Relaxed structures: Fdd2 TiP2S6(110) on P63mc CdSe(10-10)

1 cell of TiP2S6(110) on 5 of CdSe(10-10), with [1-10] along [0001]; the film is strained by +4.8% and +2.8% in the plane and −1.8% along its normal. The learned potential PET-MAD placed the film on the substrate, for up to three pairs of terminations. DFT then relaxed up to 6 Å on each side of the interface, with the rest of the substrate held and the rest of the film rigid, and the same atoms of each slab alone.

The interface (60 Cd, 24 P, 72 S, 60 Se and 12 Ti atoms), relaxed in r2SCAN+rVV10:
228
Lattice="0 7.0487 0 -21.6423 0 0 0 0 56" pbc="T T F"
Se -19.479 4.154 7.5
Se -15.15 4.154 7.5
Se -10.822 4.154 7.5
Se -6.494 4.154 7.5
Se -2.165 4.154 7.5
Cd -19.475 6.536 8.336
Cd -15.146 6.536 8.336
Cd -10.818 6.536 8.336
Cd -6.49 6.536 8.336
Cd -2.161 6.536 8.336
Cd -17.314 3.524 8.848
Cd -12.985 3.524 8.848
Cd -8.657 3.524 8.848
Cd -4.328 3.524 8.848
Cd 0 3.524 8.848
Se -17.313 0.805 8.967
Se -12.984 0.805 8.967
Se -8.656 0.805 8.967
Se -4.327 0.805 8.967
Se 0.001 0.805 8.967
Se -17.314 4.354 11.402
Se -12.986 4.354 11.402
Se -8.658 4.354 11.402
Se -4.329 4.354 11.402
Se -0.001 4.354 11.402
Cd -17.313 7.003 11.487
Cd -12.984 7.003 11.487
Cd -8.656 7.003 11.487
Cd -4.328 7.003 11.487
Cd 0.001 7.003 11.487
Se -19.478 0.87 12.679
Se -15.15 0.87 12.679
Se -10.821 0.87 12.679
Se -6.493 0.87 12.679
Se -2.164 0.87 12.679
Cd -19.478 3.523 12.679
Cd -15.15 3.523 12.679
Cd -10.821 3.523 12.679
Cd -6.493 3.523 12.679
Cd -2.164 3.523 12.679
Se -19.478 4.394 15.178
Se -15.15 4.394 15.178
Se -10.821 4.394 15.178
Se -6.493 4.394 15.178
Se -2.164 4.394 15.178
Cd -19.478 7.047 15.178
Cd -15.15 7.047 15.178
Cd -10.821 7.047 15.178
Cd -6.493 7.047 15.178
Cd -2.164 7.047 15.178
Se -17.314 0.87 16.428
Se -12.985 0.87 16.428
Se -8.657 0.87 16.428
Se -4.329 0.87 16.428
Se 0 0.87 16.428
Cd -17.314 3.523 16.428
Cd -12.985 3.523 16.428
Cd -8.657 3.523 16.428
Cd -4.329 3.523 16.428
Cd 0 3.523 16.428
Se -17.314 4.394 18.927
Se -12.985 4.394 18.927
Se -8.657 4.394 18.927
Se -4.329 4.394 18.927
Se 0 4.394 18.927
Cd -17.314 7.047 18.927
Cd -12.985 7.047 18.927
Cd -8.657 7.047 18.927
Cd -4.329 7.047 18.927
Cd 0 7.047 18.927
Se -19.478 0.87 20.177
Se -15.15 0.87 20.177
Se -10.821 0.87 20.177
Se -6.493 0.87 20.177
Se -2.164 0.87 20.177
Cd -19.478 3.523 20.177
Cd -15.15 3.523 20.177
Cd -10.821 3.523 20.177
Cd -6.493 3.523 20.177
Cd -2.164 3.523 20.177
Se -19.478 4.394 22.676
Se -15.15 4.394 22.676
Se -10.821 4.394 22.676
Se -6.493 4.394 22.676
Se -2.164 4.394 22.676
Cd -19.478 7.047 22.676
Cd -15.15 7.047 22.676
Cd -10.821 7.047 22.676
Cd -6.493 7.047 22.676
Cd -2.164 7.047 22.676
Se -8.668 0.923 23.766
Cd -4.327 3.422 23.832
Se -4.316 0.811 23.925
Cd -17.318 3.522 23.897
Cd -12.98 3.504 23.894
Cd -8.632 3.545 23.878
Se -17.289 0.841 24.02
Se -13.04 0.849 24.014
Se -21.605 0.862 23.953
Cd -0.045 3.522 23.959
Cd -8.491 0.063 26.231
Se -4.312 4.461 26.208
Se -8.632 4.451 26.33
Se -13.074 4.428 26.442
Cd -17.73 6.882 26.389
Cd -4.192 0.09 26.547
Cd -0.006 0.094 26.524
Se -17.285 4.256 26.506
Se -0.053 4.425 26.462
Cd -13.009 0.072 26.583
Cd -19.612 3.094 27.122
Cd -10.787 3.277 27.081
Cd -6.406 3.312 27.252
Se -10.711 0.769 27.443
Cd -15.093 3.122 27.392
Se -6.476 0.777 27.621
Cd -2.335 3.387 27.634
Se -2.065 0.842 27.866
Se -19.465 0.714 28.014
Se -14.867 0.811 28.545
S -3.112 5.013 29.541
S -6.516 4.82 29.614
S -8.623 2.439 29.706
S -9.857 5.545 29.678
S -12.013 2.437 29.954
S -4.614 1.96 30.088
P -4.638 3.887 30.169
Ti -13.771 1.179 30.833
P -10.196 1.986 30.866
Ti -8.273 4.36 31.179
P -10.325 6.776 31.214
S -12.307 6.644 31.847
S -14.266 3.126 32.095
S -15.482 0.173 32.281
P -4.854 4.443 32.275
S -17.575 2.916 32.541
S -4.546 6.434 32.543
S -19.549 0.227 32.613
S -9.931 3.015 32.567
S -8.945 6.325 32.605
S -20.853 3.393 32.782
S -1.223 6.854 32.849
S -6.698 3.776 32.885
P -15.785 2.07 32.967
S -3.319 3.482 33.174
P -21.084 6.743 33.815
Ti -19.26 2.126 34.149
Ti -2.937 5.645 34.138
P -21.076 4.569 34.427
P -15.707 2.224 35.244
S -3.273 0.697 35.375
S -1.214 4.408 35.393
S -20.828 0.843 35.485
S -6.652 0.584 35.631
S -19.492 4.092 35.593
S -15.447 4.186 35.644
S -17.496 1.343 35.72
S -4.601 4.814 35.746
S -8.667 4.951 35.752
S -10.028 1.103 35.866
S -14.101 1.285 36.019
S -12.031 4.566 35.958
P -4.87 6.774 36.14
P -10.229 4.464 36.927
Ti -13.728 3.386 37.23
Ti -8.363 6.912 37.222
P -10.246 2.276 37.501
P -4.886 7.001 38.33
S -12.035 2.137 38.478
S -14.094 5.474 38.461
S -10.007 5.62 38.571
S -8.671 1.82 38.678
S -4.625 1.915 38.73
S -17.474 5.361 38.717
S -15.422 2.543 38.832
S -19.488 2.679 38.838
S -6.675 6.12 38.806
S -1.21 2.295 39.044
S -20.849 5.88 38.952
S -3.28 6.062 39.105
P -15.691 4.502 39.225
P -21.05 2.192 40.013
Ti -2.907 1.114 40.316
Ti -19.184 4.641 40.307
P -21.067 0.004 40.587
P -15.707 4.73 41.416
S -3.273 3.202 41.546
S -1.214 6.914 41.564
S -20.828 3.349 41.657
S -6.652 3.09 41.802
S -19.492 6.597 41.764
S -15.447 6.692 41.816
S -4.601 0.271 41.918
S -8.667 0.408 41.924
S -17.496 3.849 41.892
S -10.028 3.608 42.038
S -12.031 0.023 42.13
S -14.101 3.79 42.19
P -4.87 2.231 42.311
P -10.246 6.96 43.089
Ti -8.402 2.362 43.367
Ti -13.767 5.904 43.455
P -10.255 4.777 43.691
P -4.866 2.232 44.547
S -14.053 0.947 44.6
S -10.013 1.088 44.724
S -12.023 4.668 44.68
S -0.042 1.802 44.825
S -17.382 0.78 44.882
S -8.696 4.269 44.877
S -1.183 5.049 44.934
S -19.388 5.211 44.886
S -6.701 1.576 45.041
S -3.37 0.951 45.082
S -15.341 5.083 45.066
S -4.205 4.055 45.166
Ti -2.105 2.909 45.538
P -15.585 0.002 45.554
P -21.048 4.898 45.962
Ti -18.892 6.967 46.503
P -21.139 2.71 46.552
S -19.435 2.172 47.448
S -20.988 6.116 47.548
S -1.237 2.772 47.691
P -15.539 0.351 47.786
S -15.827 2.247 48.037
S -17.456 6.286 48.026
S -14.137 6.308 48.524

The strained slab of Fdd2 TiP2S6(110) alone (24 P, 72 S and 12 Ti atoms), relaxed in r2SCAN+rVV10:
108
Lattice="0 7.0487 0 -21.6423 0 0 0 0 33.6" pbc="T T F"
S -3.303 5.185 7.046
S -5.088 2.232 7.503
S -6.641 5.336 7.575
P -4.715 4.109 7.781
S -12.085 1.715 7.875
S -10.175 5.457 8.004
S -8.629 2.358 8.066
P -10.312 1.79 8.98
Ti -8.078 4.595 9.041
P -10.212 6.681 9.591
Ti -12.905 1.601 10.04
P -4.777 4.473 10.006
S -15.001 0.415 10.399
S -17.525 2.865 10.516
S -14.208 3.527 10.52
S -4.511 6.445 10.477
S -19.549 0.217 10.649
S -11.998 6.536 10.647
S -10.858 2.728 10.712
S -6.602 3.732 10.666
S -8.562 6.361 10.675
S -20.838 3.386 10.805
S -1.23 6.861 10.878
P -15.691 2.218 11.036
S -3.26 3.525 10.966
P -21.093 6.733 11.842
Ti -2.966 5.63 12.11
Ti -19.256 2.115 12.173
P -21.086 4.56 12.449
P -15.716 2.222 13.267
S -3.281 0.694 13.397
S -1.223 4.406 13.415
S -20.837 0.841 13.507
S -19.5 4.089 13.615
S -6.661 0.582 13.653
S -17.505 1.341 13.743
S -15.455 4.184 13.666
S -4.61 4.812 13.768
S -8.675 4.949 13.774
S -10.036 1.1 13.889
S -14.109 1.282 14.041
S -12.04 4.564 13.98
P -4.878 6.771 14.162
P -10.238 4.462 14.949
Ti -8.371 6.91 15.244
Ti -13.737 3.384 15.252
P -10.254 2.274 15.524
P -4.894 6.999 16.352
S -12.044 2.134 16.5
S -14.103 5.471 16.483
S -10.016 5.618 16.593
S -8.679 1.818 16.701
S -17.482 5.359 16.739
S -4.634 1.913 16.752
S -6.683 6.118 16.828
S -15.431 2.541 16.854
S -19.496 2.677 16.86
S -20.858 5.878 16.974
S -1.218 2.292 17.066
S -3.288 6.06 17.127
P -15.699 4.5 17.247
P -21.059 2.19 18.035
Ti -2.916 1.112 18.338
Ti -19.193 4.638 18.33
P -21.075 0.002 18.609
P -15.716 4.728 19.438
S -3.281 3.2 19.568
S -1.223 6.912 19.586
S -20.837 3.347 19.679
S -6.661 3.088 19.825
S -19.5 6.595 19.786
S -15.455 6.69 19.838
S -4.61 0.269 19.94
S -8.675 0.406 19.946
S -17.505 3.847 19.914
S -10.036 3.606 20.06
S -12.04 0.021 20.152
S -14.109 3.788 20.212
P -4.878 2.228 20.333
P -10.255 6.958 21.112
Ti -8.41 2.359 21.389
Ti -13.775 5.902 21.477
P -10.264 4.775 21.713
S -14.061 0.945 22.622
P -4.874 2.23 22.569
S -10.022 1.086 22.746
S -12.032 4.666 22.702
S -0.051 1.8 22.848
S -17.391 0.778 22.904
S -8.705 4.267 22.899
S -19.397 5.209 22.908
S -1.192 5.047 22.956
S -3.379 0.949 23.104
S -6.71 1.574 23.064
S -15.35 5.081 23.088
S -4.213 4.053 23.189
P -15.594 0 23.577
Ti -2.113 2.907 23.56
P -21.057 4.896 23.984
Ti -18.901 6.965 24.525
P -21.148 2.707 24.575
S -19.443 2.17 25.47
S -20.996 6.114 25.57
S -1.246 2.77 25.713
P -15.547 0.349 25.808
S -17.465 6.284 26.048
S -15.836 2.245 26.059
S -14.146 6.305 26.546
